Relaxed structures: amorphous SiO2/HfO2 with an oxide layer of 75% Ta and 25% Nd

Each slab has the added oxide between SiO2 below and HfO2 above. Learned potentials melted, quenched and relaxed it. DFT then relaxed only its middle, for up to 12 steps.

A slab (Hf24Nd2O114Si24Ta6), relaxed in r2SCAN:
170
Lattice="10.5 0 0 0 10.5 0 0 0 30" pbc="T T F"
O 7.487 4.775 5.475
O 4.785 4.361 5.584
O 6.222 2.207 5.747
O 2.153 3.563 5.944
O 9.976 4.324 5.909
O 9.567 6.902 5.94
Si 6.265 3.812 6.033
O 0.274 1.742 6.234
Si 8.825 5.439 6.238
O 1.538 8.068 6.16
O 9.984 9.557 6.329
O 6.051 10.086 6.307
O 8.296 1.01 6.401
Si 0.625 3.317 6.479
Si 3.409 4.463 6.467
O 2.889 5.972 6.489
O 4.306 8.141 6.564
Si 6.728 1.001 6.731
Si 10.488 8.053 6.678
Si 9.77 0.587 6.822
Si 2.859 7.511 6.929
Si 5.507 8.925 7.31
O 6.395 3.799 7.654
O 8.242 5.737 7.724
O 6.797 7.999 7.748
O 0.604 3.731 8.033
O 3.838 4.085 8.001
O 0.049 7.833 8.33
O 9.853 0.628 8.429
O 6.477 1.127 8.359
Si 7.15 6.618 8.542
O 2.609 7.785 8.513
O 4.895 9.647 8.629
Si 5.287 4.387 8.663
O 5.663 5.964 8.729
Si 5.248 0.556 9.302
O 3.979 1.569 9.363
Si 1.295 8.208 9.36
Si 0.995 3.441 9.586
O 1.181 9.796 9.659
Si 0.142 0.512 9.806
O 0.952 1.879 9.991
O 2.501 3.815 10.012
O 7.816 6.922 9.974
O 5.137 3.735 10.133
Si 3.76 2.872 10.331
O 0.014 4.321 10.484
O 1.494 7.561 10.848
O 5.529 0.194 10.877
O 9.593 0.357 11.005
O 7.622 4.676 11.367
Si 8.113 6.237 11.402
O 3.24 9.385 11.546
O 3.614 2.444 11.862
O 9.655 6.263 11.878
Si 0.017 4.872 12.024
Si 4.636 9.998 12.034
O 7.831 1.999 12.154
Si 2.112 8.333 12.169
Si 8.684 0.611 12.306
O 7.74 9.798 12.399
Si 8.012 3.575 12.529
O 7.298 7.119 12.49
O 1.439 5.014 12.692
O 5.388 8.783 12.813
O 9.574 3.825 12.874
O 0.952 9.236 12.859
Si 6.983 8.571 13.089
O 4.4 0.485 13.327
Si 3.389 1.786 13.3
O 2.837 7.477 13.349
O 1.915 1.187 13.509
O 9.573 0.646 13.656
O 7.039 3.997 13.756
O 3.863 2.864 14.415
Nd 2.784 5.288 14.381
Ta 0.705 10.444 14.357
O 5.085 6.214 14.601
O 7.084 8.602 14.7
O 8.307 6.259 14.947
Ta 6.612 5.301 15.086
Nd 4.155 8.558 15.142
O 9.966 8.914 15.445
O 1.977 9.24 15.356
O 1.17 4.096 15.576
O 0.821 1.116 15.899
Ta 8.46 7.882 15.99
O 6.676 1.211 16.065
Hf 4.95 2.212 16.108
O 5.957 3.978 16.216
O 4.213 0.239 16.365
O 2.844 6.892 16.59
Ta 1.113 2.8 16.814
O 6.816 6.416 16.862
Hf 1.137 8.209 16.884
O 2.995 2.446 17.051
O 9.809 6.983 17.133
O 7.553 8.975 17.288
O 9.758 2.224 17.56
Hf 6.617 0.23 17.714
O 5.222 1.904 18.206
O 2.36 9.294 18.154
Hf 3.38 0.66 18.291
O 10.418 9.44 18.256
O 1.149 4.137 18.393
O 4.923 4.709 18.527
O 8.305 4.685 18.527
Ta 6.622 5.803 18.635
O 4.999 9.871 18.569
O 1.44 1.381 18.739
O 1.315 6.921 18.68
Ta 10.081 0.821 18.766
Hf 3.254 6.11 18.828
O 8.215 0.354 18.975
Hf 9.92 6.106 19.022
O 5.158 7.1 19.01
O 7.92 7.095 19.337
O 3.344 2.189 20.015
Hf 5.055 3.218 19.954
Hf 1.403 8.698 19.988
Hf 8.51 8.94 20.029
Hf 1.536 3.161 20.097
Hf 8.393 3.395 20.133
Hf 4.742 8.749 20.146
O 10.06 2.207 20.221
O 6.79 2.289 20.223
O 3.079 7.474 20.294
O 10.121 7.611 20.34
O 3 4.757 20.381
O 6.635 4.847 20.491
O 10.123 4.77 20.545
O 3.12 10.03 20.494
O 6.648 9.485 20.568
O 10.244 10.133 20.563
O 1.407 3.617 22.175
O 4.909 3.614 22.174
O 8.404 3.616 22.172
O 1.411 8.867 22.179
O 4.904 8.865 22.173
O 8.406 8.864 22.176
O 1.407 0.894 22.371
O 4.905 0.893 22.372
O 8.406 0.891 22.37
O 1.407 6.145 22.37
O 4.907 6.142 22.367
O 8.407 6.144 22.37
Hf 3.156 5.03 22.656
Hf 6.656 5.03 22.656
Hf 10.156 5.032 22.657
Hf 3.155 10.28 22.661
Hf 6.654 10.28 22.658
Hf 10.156 10.281 22.66
Hf 1.406 2.367 23.76
Hf 4.906 2.367 23.761
Hf 8.405 2.368 23.758
Hf 1.408 7.616 23.762
Hf 4.907 7.617 23.758
Hf 8.407 7.617 23.761
O 3.157 3.662 24.132
O 6.656 3.664 24.134
O 10.153 3.664 24.131
O 3.16 8.912 24.138
O 6.654 8.913 24.132
O 10.155 8.913 24.136
O 3.154 1.221 24.187
O 6.656 1.222 24.182
O 10.155 1.222 24.185
O 3.158 6.469 24.183
O 6.657 6.471 24.182
O 10.158 6.471 24.184

A slab (Hf24Nd2O114Si24Ta6), relaxed in r2SCAN:
170
Lattice="10.5 0 0 0 10.5 0 0 0 29" pbc="T T F"
O 8.751 1.072 5.007
O 0.899 1.515 5.124
O 9.747 3.645 5.215
O 7.981 8.925 5.285
O 6.188 0.344 5.485
O 3.649 1.097 5.539
O 9.071 6.394 5.491
Si 9.928 2.061 5.595
Si 7.746 10.481 5.724
O 7.373 4.471 5.864
Si 8.949 4.845 5.996
Si 2.13 1.106 6.123
Si 8.864 7.868 6.166
O 10.311 8.581 6.245
Si 5.07 1.144 6.337
O 5.533 2.681 6.504
O 1.906 10.106 6.699
Si 6.373 3.944 7.014
O 9.815 1.931 7.224
O 8.029 0.079 7.33
O 2.064 2.247 7.256
O 5.334 5.141 7.355
Si 0.784 9.171 7.382
O 9.45 4.824 7.553
O 8.181 7.773 7.651
O 4.922 0.519 7.838
O 1.421 7.861 8.068
Si 9.256 0.728 8.163
O 7.304 3.575 8.308
O 10.433 10.126 8.395
O 3.167 4.187 8.504
Si 4.35 5.271 8.624
Si 2.384 2.801 8.719
O 3.718 6.763 8.703
Si 8.38 4.675 8.827
O 6.026 8.464 8.773
Si 7.428 7.651 9.038
Si 5.092 9.818 8.955
Si 2.69 7.909 9.146
O 3.563 9.287 9.117
O 7.588 6.031 9.255
O 8.71 1.248 9.563
O 1.018 2.954 9.607
O 3.398 1.934 9.704
O 5.219 4.961 9.935
O 8.898 3.889 10.137
O 5.765 0.017 10.273
O 8.132 8.29 10.355
Si 8.546 2.382 10.692
O 2.14 7.779 10.662
Si 0.743 2.954 11.224
Si 3.507 2.134 11.306
Si 4.625 4.946 11.436
O 3.125 5.533 11.382
O 7.213 2.197 11.552
O 9.47 6.347 11.594
O 9.853 2.22 11.707
O 4.434 3.376 11.804
O 0.692 4.425 11.815
Si 8.556 7.665 11.81
O 1.994 2.168 11.876
Si 2.634 6.96 11.989
Ta 6.17 0.313 12.11
O 4.239 1.009 12.226
O 5.541 5.809 12.392
Si 0.061 5.678 12.58
O 9.59 8.668 12.597
O 7.979 0.118 12.745
O 7.265 7.412 12.706
O 3.876 7.609 12.778
O 5.692 9.172 12.765
O 1.316 6.662 12.908
Si 5.578 7.388 13.043
Si 9.051 9.786 13.612
O 6.119 1.481 13.869
O 9.747 5.105 13.894
Nd 8.232 2.633 14.098
O 3.087 3.251 14.191
O 10.044 0.429 14.261
Ta 4.313 1.797 14.274
O 3.441 0.199 14.558
O 6.534 4.221 14.635
O 5.613 7.01 14.686
O 8.508 9.218 15.052
O 0.039 7.231 15.565
Ta 6.059 5.537 15.768
Ta 9.666 5.666 15.791
Ta 2.638 3.877 15.97
O 1.112 4.877 16.048
O 4.205 4.997 16.011
O 8.289 1.32 16.078
O 8.744 3.824 16.087
O 7.888 6.409 16.111
O 4.336 2.057 16.176
Ta 9.588 10.402 16.159
O 1.631 2.128 16.316
O 0.977 9.865 16.268
Hf 2.676 0.278 16.375
O 6.316 3.792 17.621
Nd 1.139 7.723 17.564
O 9.373 9.004 17.575
O 3.279 9.17 17.56
Hf 8.14 2.699 17.712
O 10.018 0.968 17.914
O 2.885 3.674 17.937
O 9.752 6.177 17.878
O 6.123 6.346 17.854
O 3.046 6.5 18.037
O 6.354 8.87 17.998
O 6.46 1.283 18.113
O 2.964 1.144 18.23
O 10.005 3.476 18.185
Hf 7.973 7.599 18.172
Hf 4.783 2.415 18.315
Hf 1.142 2.402 18.439
Hf 4.629 7.761 18.405
O 1.121 9.204 19.379
O 8.047 3.903 19.53
Hf 6.375 5.002 19.484
Hf 2.863 5.155 19.543
Hf 6.485 10.333 19.538
Hf 9.939 4.982 19.554
Hf 2.868 10.197 19.63
Hf 9.794 10.232 19.553
O 4.671 3.898 19.695
O 8.161 9.025 19.737
O 1.25 3.881 19.835
O 1.109 6.366 19.939
O 8.039 6.426 19.872
O 4.582 9.122 19.865
O 1.111 1.141 20.033
O 8.208 1.069 19.987
O 4.712 1.165 19.991
O 4.671 6.446 20.02
O 2.893 0.004 21.649
O 6.396 0.003 21.649
O 9.891 0.009 21.651
O 2.891 5.252 21.653
O 6.392 5.254 21.651
O 9.899 5.26 21.656
O 2.894 2.53 21.846
O 6.396 2.53 21.845
O 9.894 2.537 21.842
O 2.894 7.779 21.847
O 6.396 7.78 21.846
O 9.896 7.785 21.845
Hf 1.142 1.419 22.131
Hf 4.643 1.417 22.133
Hf 8.146 1.417 22.134
Hf 1.144 6.667 22.14
Hf 4.644 6.666 22.136
Hf 8.146 6.668 22.135
Hf 2.893 4.002 23.236
Hf 6.395 4.001 23.234
Hf 9.895 4.003 23.237
Hf 2.895 9.253 23.233
Hf 6.396 9.253 23.234
Hf 9.895 9.255 23.235
O 1.143 0.048 23.604
O 4.644 0.045 23.605
O 8.143 0.046 23.609
O 1.144 5.296 23.616
O 4.643 5.295 23.609
O 8.142 5.295 23.606
O 1.142 2.853 23.66
O 4.645 2.853 23.659
O 8.146 2.854 23.662
O 1.144 8.107 23.663
O 4.645 8.104 23.66
O 8.146 8.104 23.662

A slab (Hf24Nd2O114Si24Ta6), relaxed in r2SCAN:
170
Lattice="10.5 0 0 0 10.5 0 0 0 31" pbc="T T F"
O 8.5 3.417 5.496
O 6.526 1.433 6.014
Si 7.221 2.867 6.415
O 3.839 0.305 6.584
O 5.876 3.805 6.628
Si 9.366 3.855 6.885
Si 5.399 0.698 6.98
O 9.153 5.465 7.038
O 0.466 3.497 7.105
O 6.089 9.77 7.248
O 1.533 9.385 7.435
Si 2.679 0.043 7.732
O 3.312 3.668 7.728
O 8.234 2.994 7.768
O 7.688 7.738 7.826
Si 4.943 3.433 7.939
O 1.906 1.447 7.963
Si 1.785 3.06 8.03
O 5.182 1.82 8.171
Si 8.811 6.591 8.158
O 10.291 7.312 8.351
Si 6.584 8.789 8.415
Si 1.046 8.331 8.614
O 5.242 8.067 9.038
O 5.672 4.279 9.119
O 2.461 7.602 9.057
O 3.459 9.999 9.078
O 8.081 5.749 9.356
O 1.367 3.552 9.527
O 7.314 9.8 9.464
Si 3.756 8.474 9.609
O 0.505 9.265 9.828
Si 6.797 4.998 10.053
O 9.191 0.88 10.722
Si 8.089 10.181 10.803
Si 1.551 3.458 11.091
O 6.098 6.046 11.155
O 3.779 8.586 11.245
O 7.313 4.039 11.312
O 8.871 8.829 11.296
O 3.066 2.949 11.366
Si 10.499 8.916 11.351
O 1.135 4.931 11.545
O 0.629 2.338 11.759
O 7.062 0.257 11.866
O 0.632 7.529 11.886
Si 10.115 1.145 12.049
O 0.346 10.195 12.297
O 3.016 0.382 12.384
Si 6.771 5.181 12.393
Si 3.502 1.933 12.543
O 5.114 1.885 12.555
Si 1.021 6.118 12.596
Si 3.753 9.446 12.64
Si 6.074 0.67 13.027
O 7.983 5.956 13.123
O 2.464 6.162 13.307
O 5.207 9.818 13.26
O 9.297 1.603 13.361
O 5.805 4.694 13.588
O 10.48 5.725 13.742
O 3.114 8.574 13.848
O 2.896 2.62 13.894
Si 9.002 5.508 14.299
O 6.774 1.16 14.393
Si 3.054 7.087 14.476
O 8.753 3.947 14.683
Ta 8.527 2.079 15.047
O 4.436 6.418 14.973
Si 5.338 5.082 15.102
Si 3.454 2.585 15.405
O 8.734 0.087 15.508
O 3.994 1.029 15.609
O 4.541 3.756 15.628
O 8.852 6.444 15.589
O 2.075 7.076 15.777
O 1.178 10.406 15.874
O 6.515 5.362 16.195
O 6.256 8.397 16.207
O 9.929 2.033 16.347
O 7.157 2.451 16.53
Nd 6.284 0.189 16.593
O 2.34 2.579 16.571
Ta 7.589 7.301 16.773
Ta 2.645 0.372 16.949
Ta 9.918 10.306 16.937
O 8.815 8.673 17.059
O 3.204 9.068 17.261
Ta 1.974 7.567 17.595
O 0.598 8.683 17.774
Nd 0.408 3.375 17.866
Hf 6.666 3.881 17.884
O 8.557 0.542 18.104
O 4.503 0.747 18.052
O 1.167 0.815 18.199
O 8.498 4.492 18.25
O 4.914 4.859 18.245
O 1.256 5.815 18.196
O 7.324 6.914 18.599
O 6.584 2.298 19.523
O 2.836 7.243 19.512
O 10.107 2.054 19.831
O 2.932 1.995 19.933
Hf 4.646 5.729 19.942
Hf 8.478 5.821 19.914
O 6.526 10.12 19.927
Hf 4.701 0.798 20.02
O 10.336 4.613 19.952
O 10.16 7.082 19.972
O 3.016 9.99 19.982
Hf 8.323 0.758 20.075
O 2.869 4.721 20.055
O 6.581 4.911 20.094
O 10.03 9.986 20.077
Hf 1.278 0.733 20.302
Ta 1.293 5.964 20.267
O 4.959 7.528 20.979
O 8.093 7.479 21.255
Hf 6.565 3.364 21.399
Hf 9.985 8.546 21.421
Hf 3.121 8.602 21.359
Hf 6.55 8.754 21.433
O 4.871 2.204 21.549
Hf 3.043 3.277 21.485
Hf 10.036 3.295 21.489
O 8.248 2.181 21.59
O 1.435 7.375 21.622
O 1.26 2.166 21.801
O 4.734 4.715 21.825
O 8.425 4.723 21.816
O 1.268 4.752 21.923
O 1.314 9.878 21.902
O 4.762 9.942 21.889
O 8.289 9.959 21.888
O 3.05 8.798 23.543
O 6.549 8.802 23.547
O 3.048 3.546 23.552
O 6.545 3.55 23.555
O 10.051 3.554 23.55
O 10.049 8.804 23.551
O 3.051 0.825 23.745
O 6.551 0.829 23.74
O 10.051 0.83 23.737
O 3.049 6.072 23.739
O 6.551 6.077 23.742
O 10.048 6.081 23.748
Hf 1.296 4.962 24.034
Hf 4.799 4.957 24.033
Hf 8.3 4.964 24.035
Hf 1.3 10.212 24.029
Hf 4.801 10.211 24.029
Hf 8.301 10.213 24.03
Hf 3.05 2.295 25.136
Hf 6.551 2.295 25.135
Hf 10.051 2.297 25.132
Hf 3.051 7.546 25.127
Hf 6.551 7.548 25.13
Hf 10.05 7.551 25.136
O 1.296 3.589 25.508
O 4.795 3.591 25.512
O 8.302 3.589 25.506
O 1.302 8.841 25.502
O 4.799 8.84 25.501
O 8.299 8.842 25.503
O 1.298 1.147 25.558
O 4.803 1.149 25.557
O 8.301 1.147 25.558
O 1.302 6.4 25.559
O 4.8 6.399 25.553
O 8.298 6.401 25.564

A slab (Hf24Nd2O114Si24Ta6), relaxed in r2SCAN:
170
Lattice="10.5 0 0 0 10.5 0 0 0 30" pbc="T T F"
O 1.021 2.878 5.446
O 8.848 3.365 5.426
O 9.662 0.844 5.577
O 3.728 3.622 5.612
O 1.872 5.429 5.633
O 8.934 8.699 5.574
O 8.555 5.945 5.656
O 5.6 1.878 5.914
O 6.349 4.383 5.908
Si 10.038 2.383 5.966
Si 2.183 3.877 6.042
Si 7.954 4.515 6.172
O 3.03 7.819 6.26
Si 8.817 10.15 6.308
Si 5.149 3.364 6.36
Si 9.135 7.288 6.375
O 4.617 9.996 6.429
O 7.244 10.468 6.425
Si 1.817 6.752 6.588
O 0.26 7.228 6.553
Si 5.798 0.552 6.805
Si 4.233 8.568 7.095
O 5.679 7.827 7.29
O 10.024 2.492 7.594
O 2.139 3.711 7.662
O 8.223 7.359 7.734
O 8.171 4.303 7.788
O 9.385 9.998 7.809
O 4.959 3.397 7.987
O 2.187 6.271 8.1
O 5.723 0.973 8.387
Si 9.48 3.697 8.536
Si 6.803 7.678 8.459
O 0.044 4.913 8.638
O 3.749 8.803 8.609
O 1.15 9.013 8.607
Si 1.66 4.864 8.695
Si 10.202 9.527 9.091
Si 5.314 2.348 9.157
O 6.949 9.013 9.374
O 6.245 6.548 9.485
Si 2.474 8.909 9.553
O 3.974 2.083 10.002
O 9.308 3.163 10.025
O 9.369 8.463 10.044
O 10.351 0.251 10.136
O 6.436 2.958 10.16
O 2.21 4.581 10.182
O 2.81 10.218 10.402
O 2.214 7.752 10.624
Si 7.91 8.807 10.666
Si 3.058 1.182 10.949
O 1.588 1.835 11.091
Si 5.959 6.667 11.088
Si 0.362 0.848 11.545
Si 9.539 3.319 11.624
Si 6.564 3.677 11.623
O 5.998 5.181 11.65
O 4.563 7.307 11.569
O 7.231 7.611 11.604
O 7.831 10.024 11.716
Si 1.942 4.52 11.796
O 0.335 4.232 12.008
Si 2.975 7.369 12.01
O 9.761 1.827 12.214
O 8.093 3.806 12.16
O 3.747 1.065 12.418
O 2.333 5.953 12.427
O 5.636 2.869 12.645
O 3.011 3.551 12.553
O 0.839 10.299 12.664
Si 4.127 2.511 13.116
O 2.708 8.389 13.216
Ta 7.292 9.476 13.508
O 5.858 8.51 14.019
Ta 1.909 9.88 14.268
O 8.664 8.666 14.381
O 7.143 0.567 14.474
O 4.221 2.342 14.681
O 1.913 1.175 14.877
O 3.575 9.819 15.261
O 0.593 9.415 15.504
O 2.015 5.157 15.574
O 10.338 3.67 15.755
O 5.165 4.87 15.99
O 10.292 6.805 16.058
Hf 3.884 1.183 16.249
Nd 5.055 8.211 16.161
Hf 9.333 8.565 16.29
Hf 7.129 0.887 16.422
Nd 0.187 1.5 16.367
O 7.958 5.392 16.382
O 8.14 2.623 16.694
Ta 3.409 4.824 16.706
Ta 0.282 5.144 16.674
O 5.671 2.334 16.794
Ta 6.805 4.011 16.786
O 5.488 10.339 16.839
O 8.891 10.485 16.849
O 7.381 7.896 16.906
O 2.929 2.942 17.084
O 3.487 6.725 17.188
O 2.349 0.265 17.45
O 1.687 5.035 18.133
Hf 7.988 6.519 18.251
O 9.643 5.199 18.382
O 9.488 8.007 18.41
O 0.522 2.236 18.464
O 6.697 4.74 18.504
O 4.166 1.335 18.836
O 3.962 4.709 18.821
O 4.225 8.575 18.781
Ta 2.933 10.165 19.107
Hf 2.635 2.885 19.155
Hf 2.862 6.779 19.151
O 1.707 8.665 19.281
O 6.599 6.917 19.725
O 6.588 10.188 20.046
O 1.89 0.871 20.113
Hf 5.457 4.68 20.232
Hf 10.475 4.87 20.24
Hf 10.383 8.233 20.183
Hf 10.466 1.585 20.275
O 6.53 3.023 20.332
O 1.228 6.506 20.305
Hf 5.572 8.516 20.32
Hf 5.529 1.36 20.363
O 1.348 3.434 20.555
O 9.713 10.17 20.599
O 9.3 3.176 20.746
O 9.223 6.603 20.729
O 4.132 6.652 20.711
O 4.045 3.121 20.763
O 4.101 10.122 20.814
O 0.001 1.406 22.388
O 5.253 1.409 22.407
O 0.001 4.901 22.392
O 5.251 4.908 22.407
O 0.001 8.407 22.39
O 5.254 8.403 22.406
O 2.725 1.405 22.595
O 7.972 1.402 22.591
O 2.727 4.902 22.597
O 7.972 4.904 22.585
O 2.728 8.407 22.596
O 7.973 8.402 22.582
Hf 3.843 3.153 22.893
Hf 9.09 3.154 22.87
Hf 3.844 6.655 22.89
Hf 9.091 6.653 22.869
Hf 3.842 10.156 22.889
Hf 9.089 10.153 22.869
Hf 1.249 1.403 23.978
Hf 6.508 1.401 23.989
Hf 1.253 4.9 23.98
Hf 6.509 4.903 23.986
Hf 1.252 8.404 23.977
Hf 6.51 8.4 23.984
O 10.458 3.153 24.345
O 10.459 6.654 24.344
O 10.457 10.159 24.343
O 2.4 3.151 24.414
O 5.214 3.157 24.366
O 7.657 3.154 24.402
O 2.399 6.653 24.406
O 5.213 6.655 24.366
O 7.657 6.653 24.4
O 7.656 10.147 24.403
O 2.398 10.154 24.41
O 5.213 10.156 24.361

A slab (Hf24Nd2O114Si24Ta6), relaxed in r2SCAN:
170
Lattice="10.5 0 0 0 10.5 0 0 0 30" pbc="T T F"
O 0.058 4.29 5.359
O 0.013 8.662 5.351
O 8.322 10.027 5.43
O 9.067 2.102 5.468
O 1.52 6.485 5.602
O 8.272 7.332 5.625
O 6.614 1.457 5.749
O 2.605 4.09 5.724
O 2.578 8.879 5.691
O 8.034 4.657 5.822
Si 9.26 3.594 6.028
Si 9.034 8.709 6.001
Si 8.101 0.973 6.104
Si 1.323 4.971 6.099
Si 1.286 8.006 6.08
O 4.821 10.1 6.115
O 4.25 2.17 6.208
O 4.728 7.453 6.246
O 4.949 4.838 6.547
Si 3.943 8.838 6.541
Si 5.319 1.043 6.605
Si 3.852 3.66 6.637
Si 8.076 6.075 6.629
Si 5.199 6.271 7.251
O 6.773 6.34 7.513
O 9.481 3.463 7.646
O 9.126 8.83 7.625
O 8.233 0.871 7.727
O 1.112 4.947 7.727
O 9.29 6.03 7.71
O 1.049 8.034 7.692
O 3.565 8.89 8.12
O 5.707 0.946 8.195
O 3.523 3.583 8.197
Si 10.117 4.784 8.35
Si 10.39 8.672 8.628
O 4.507 6.543 8.699
Si 7.152 0.854 8.946
O 0.466 10.155 8.853
O 1.491 1.993 8.974
Si 4.059 7.963 9.353
Si 2.813 2.91 9.46
Si 0.636 0.911 9.792
O 9.998 4.876 9.943
O 7.385 10.023 9.859
O 6.801 2.057 10.015
O 10.107 7.886 9.972
O 5.357 8.498 10.085
O 3.948 2.004 10.192
O 9.671 1.289 10.472
O 2.341 4.096 10.463
O 2.882 7.911 10.465
Si 5.419 1.769 10.85
Si 6.326 9.414 10.984
O 1.213 0.451 11.29
O 5.474 0.253 11.432
Si 9.636 5.074 11.523
Si 10.013 8.003 11.578
Si 10.147 0.491 11.861
O 9.16 6.644 11.948
O 8.446 4.163 12.01
Si 2.15 4.638 11.979
Si 2.524 7.637 12.013
O 9.517 9.493 11.983
O 5.51 2.758 12.131
O 0.952 7.795 12.241
O 6.845 8.559 12.223
O 0.563 4.791 12.29
O 2.893 6.07 12.288
O 2.84 3.531 12.94
O 3.201 8.718 13.066
O 9.806 1.386 13.154
Ta 4.415 2.784 13.714
Nd 7.883 3.028 13.809
Nd 7.293 7.089 13.92
O 3.465 0.914 14.012
O 1.135 10.196 14.036
Si 2.736 9.929 14.066
O 5.329 4.39 14.175
O 5.971 1.686 14.505
O 9.164 8.082 14.543
O 8.409 5.09 14.837
O 8.298 0.553 15.099
Ta 10.341 0.851 15.053
O 5.818 9.117 15.267
O 9.632 2.723 15.425
O 3.705 3.063 15.572
O 3.234 9.547 15.642
Ta 6.572 0.27 15.73
O 3.295 6.531 15.888
O 5.729 6.659 15.869
O 1.298 1.509 15.984
O 0.272 6.428 15.979
Hf 4.703 4.839 16.105
Hf 9.781 4.583 16.157
Hf 3.224 1.259 16.302
Ta 9.764 8.135 16.285
O 10.252 9.95 16.352
Ta 4.511 8.012 16.453
O 6.245 3.948 16.837
O 1.305 4.22 16.76
O 5.183 1.116 16.878
O 8.128 7.911 17.052
Hf 1.796 6.36 17.39
O 7.05 10.293 17.531
O 3.033 7.947 17.855
O 8.978 4.827 17.99
O 3.527 4.924 18.007
O 0.434 7.842 18.036
O 2.983 2.075 18.065
O 5.435 8.277 18.169
O 7.726 2.083 18.413
Ta 1.816 3.469 18.483
Hf 7.127 4.101 18.593
Hf 7.43 8.712 18.798
Hf 5.8 1.121 18.879
O 0.254 2.538 18.947
O 1.055 5.282 18.963
O 9.291 9.975 19.044
O 4.241 0.02 19.235
O 6.087 5.695 19.165
Hf 9.195 1.407 19.473
O 8.748 7.312 19.548
O 5.588 3.06 19.682
Hf 3.632 8.725 19.672
Hf 4.416 5.04 19.936
Hf 0.009 8.572 19.938
Hf 9.761 5.521 19.974
O 1.804 9.544 20.134
O 6.894 10.343 20.093
O 2.773 3.688 20.265
O 8.209 3.82 20.455
O 3.446 6.678 20.582
O 0.622 6.907 20.736
O 8.877 1.104 21.385
O 0.999 1.482 21.569
O 0.542 4.608 21.627
O 3.97 9.234 21.603
O 8.938 5.854 21.752
O 9.11 8.684 21.808
O 5.521 5.068 21.869
O 6.426 8.442 21.95
Hf 2.029 3.237 22.114
Hf 7.013 3.549 22.135
Hf 2.315 10.391 22.15
Hf 7.455 10.288 22.217
O 6.318 1.627 22.29
Hf 1.921 6.498 22.372
O 1.463 8.467 22.486
O 3.342 1.787 22.641
Hf 7.593 6.971 22.897
Hf 10.013 1.473 23.06
O 2.957 4.693 23.12
O 8.646 2.968 23.182
Hf 9.801 4.78 23.277
Hf 4.801 8.607 23.353
Hf 10.186 8.751 23.519
O 7.523 5.044 23.584
O 3.504 7.021 23.579
O 0.833 0.023 23.67
Hf 4.928 1.378 23.723
O 0.609 3.161 23.703
Hf 4.811 5.281 23.683
O 8.835 10.429 23.726
O 0.384 6.441 23.763
O 6.119 10.188 23.843
O 3.606 10.17 23.883
O 5.89 6.994 24.116
O 5.258 3.328 24.198
O 8.652 7.729 24.29
